Relaxed structures: Fm-3m BaSe(100) on Pnma Sr2Sn(100)

5 cells of BaSe(100) on 2 of Sr2Sn(100), with [031] along [001]; the film is strained by +2.4% and −3.6% in the plane and +0.5% along its normal. The learned potential PET-MAD placed the film on the substrate, for up to three pairs of terminations. DFT then relaxed up to 6 Å on each side of the interface, with the rest of the substrate held and the rest of the film rigid, and the same atoms of each slab alone.

The interface (30 Ba, 30 Se, 24 Sn and 48 Sr atoms), relaxed in r2SCAN+rVV10:
132
Lattice="0 10.0776 0 -10.7009 0 0 0 0 57.6" pbc="T T F"
Sr -9.361 8.2 7.098
Sr -4.01 8.2 7.098
Sr -9.365 4.123 7.579
Sr -4.014 4.123 7.579
Sn -6.684 6.237 8.366
Sn -1.333 6.237 8.366
Sn -9.36 1.127 8.816
Sn -4.01 1.127 8.816
Sr -6.685 9.497 9.534
Sr -1.334 9.497 9.534
Sr -6.683 3.242 10.506
Sr -1.332 3.242 10.506
Sr -9.356 6.861 10.96
Sr -4.005 6.861 10.96
Sr -9.363 0.743 12.125
Sr -4.013 0.743 12.125
Sn -9.363 3.962 12.922
Sn -4.013 3.962 12.922
Sn -6.688 9 12.903
Sn -1.338 9 12.903
Sr -6.688 5.782 13.7
Sr -1.338 5.782 13.7
Sr -6.688 1.824 14.831
Sr -1.338 1.824 14.831
Sr -9.363 8.253 15.188
Sr -4.013 8.253 15.188
Sr -9.363 4.296 16.319
Sr -4.013 4.296 16.319
Sn -9.363 1.077 17.116
Sn -4.013 1.077 17.116
Sn -6.688 6.116 17.097
Sn -1.338 6.116 17.097
Sr -6.688 9.335 17.894
Sr -1.338 9.335 17.894
Sr -6.688 3.214 19.025
Sr -1.338 3.214 19.025
Sr -9.363 6.863 19.382
Sr -4.013 6.863 19.382
Sr -9.363 0.743 20.513
Sr -4.013 0.743 20.513
Sn -9.363 3.962 21.311
Sn -4.013 3.962 21.311
Sn -6.688 9 21.291
Sn -1.338 9 21.291
Sr -6.688 5.782 22.089
Sr -1.338 5.782 22.089
Sr -6.688 1.824 23.219
Sr -1.338 1.824 23.219
Sr -9.363 8.253 23.576
Sr -4.013 8.253 23.576
Sr -9.363 4.296 24.707
Sr -4.013 4.296 24.707
Sn -9.363 1.077 25.505
Sn -4.013 1.077 25.505
Sn -6.688 6.116 25.485
Sn -1.338 6.116 25.485
Sr -1.314 9.341 26.339
Sr -6.751 9.267 26.427
Sr -1.228 3.159 27.351
Sr -6.764 3.312 27.407
Sr -4.052 6.747 27.647
Sr -9.975 6.682 28.305
Sr -3.946 0.781 28.814
Sr -9.245 0.532 29.091
Sn -9.254 3.729 29.84
Sn -1.329 9.217 29.761
Sn -4.143 4.13 29.914
Sn -6.433 8.927 29.881
Sr -7.04 5.826 30.777
Sr -1.344 2.791 31.111
Sr -3.56 7.402 31.102
Sr -6.381 2 31.204
Ba -0.062 6.626 33.671
Se -7.538 5.57 33.891
Ba -6.68 8.664 33.915
Ba -2.279 0.404 34.028
Ba -4.388 4.5 34.038
Se -5.57 1.554 34.084
Ba -8.85 2.603 34.083
Se -1.257 3.525 34.058
Se -3.364 7.521 34.082
Se -9.793 9.65 34.094
Se -0.139 6.55 37.177
Se -2.312 0.513 37.289
Ba -5.524 1.516 37.335
Se -8.733 2.558 37.318
Ba -1.234 3.553 37.326
Se -4.44 4.537 37.315
Ba -7.646 5.579 37.262
Ba -3.353 7.555 37.321
Se -6.562 8.577 37.28
Ba -9.787 9.57 37.304
Ba -2.295 0.515 40.611
Se -5.505 1.523 40.611
Ba -8.715 2.53 40.611
Se -1.224 3.538 40.611
Ba -4.435 4.546 40.611
Se -7.645 5.554 40.611
Ba -0.154 6.562 40.611
Se -3.365 7.569 40.611
Ba -6.575 8.577 40.611
Se -9.785 9.585 40.611
Se -2.295 0.515 43.931
Ba -5.505 1.523 43.931
Se -8.715 2.53 43.931
Ba -1.224 3.538 43.931
Se -4.435 4.546 43.931
Ba -7.645 5.554 43.931
Se -0.154 6.562 43.931
Ba -3.365 7.569 43.931
Se -6.575 8.577 43.931
Ba -9.785 9.585 43.931
Ba -2.289 0.514 47.255
Se -5.505 1.526 47.25
Ba -8.71 2.53 47.255
Se -1.224 3.541 47.25
Ba -4.429 4.545 47.255
Se -7.645 5.557 47.25
Ba -0.149 6.561 47.255
Se -3.364 7.572 47.25
Ba -6.57 8.576 47.255
Se -9.785 9.588 47.25
Se -2.29 0.514 50.517
Ba -5.501 1.52 50.494
Se -8.711 2.53 50.517
Ba -1.221 3.536 50.494
Se -4.43 4.545 50.517
Ba -7.641 5.551 50.494
Se -0.15 6.561 50.517
Ba -3.361 7.567 50.494
Se -6.57 8.576 50.517
Ba -9.781 9.582 50.494

The strained slab of Fm-3m BaSe(100) alone (30 Ba and 30 Se atoms), relaxed in r2SCAN+rVV10:
60
Lattice="0 10.0776 0 -10.7009 0 0 0 0 30.24" pbc="T T F"
Ba -2.282 0.507 6.895
Se -5.491 1.517 6.871
Ba -8.705 2.523 6.895
Se -1.209 3.531 6.872
Ba -4.422 4.537 6.893
Se -7.633 5.547 6.872
Ba -0.141 6.554 6.897
Se -3.353 7.562 6.871
Ba -6.562 8.569 6.894
Se -9.771 9.578 6.873
Se -2.285 0.51 10.14
Ba -5.494 1.516 10.134
Se -8.707 2.527 10.141
Ba -1.216 3.532 10.136
Se -4.425 4.541 10.139
Ba -7.635 5.548 10.135
Se -0.147 6.557 10.142
Ba -3.354 7.563 10.133
Se -6.566 8.572 10.14
Ba -9.773 9.579 10.136
Ba -2.286 0.51 13.462
Se -5.497 1.517 13.462
Ba -8.707 2.525 13.462
Se -1.216 3.533 13.462
Ba -4.426 4.541 13.462
Se -7.637 5.548 13.462
Ba -0.146 6.556 13.462
Se -3.356 7.564 13.462
Ba -6.567 8.572 13.462
Se -9.777 9.579 13.462
Se -2.286 0.51 16.782
Ba -5.497 1.517 16.782
Se -8.707 2.525 16.782
Ba -1.216 3.533 16.782
Se -4.426 4.541 16.782
Ba -7.637 5.548 16.782
Se -0.146 6.556 16.782
Ba -3.356 7.564 16.782
Se -6.567 8.572 16.782
Ba -9.777 9.579 16.782
Ba -2.281 0.509 20.106
Se -5.496 1.52 20.102
Ba -8.702 2.524 20.106
Se -1.216 3.536 20.102
Ba -4.421 4.54 20.106
Se -7.636 5.551 20.102
Ba -0.141 6.555 20.106
Se -3.356 7.567 20.102
Ba -6.561 8.571 20.106
Se -9.777 9.582 20.102
Ba -5.493 1.515 23.346
Ba -1.212 3.53 23.346
Ba -7.633 5.546 23.346
Ba -3.352 7.561 23.346
Ba -9.773 9.577 23.346
Se -2.282 0.509 23.369
Se -8.702 2.524 23.369
Se -4.422 4.54 23.369
Se -0.142 6.556 23.369
Se -6.562 8.571 23.369
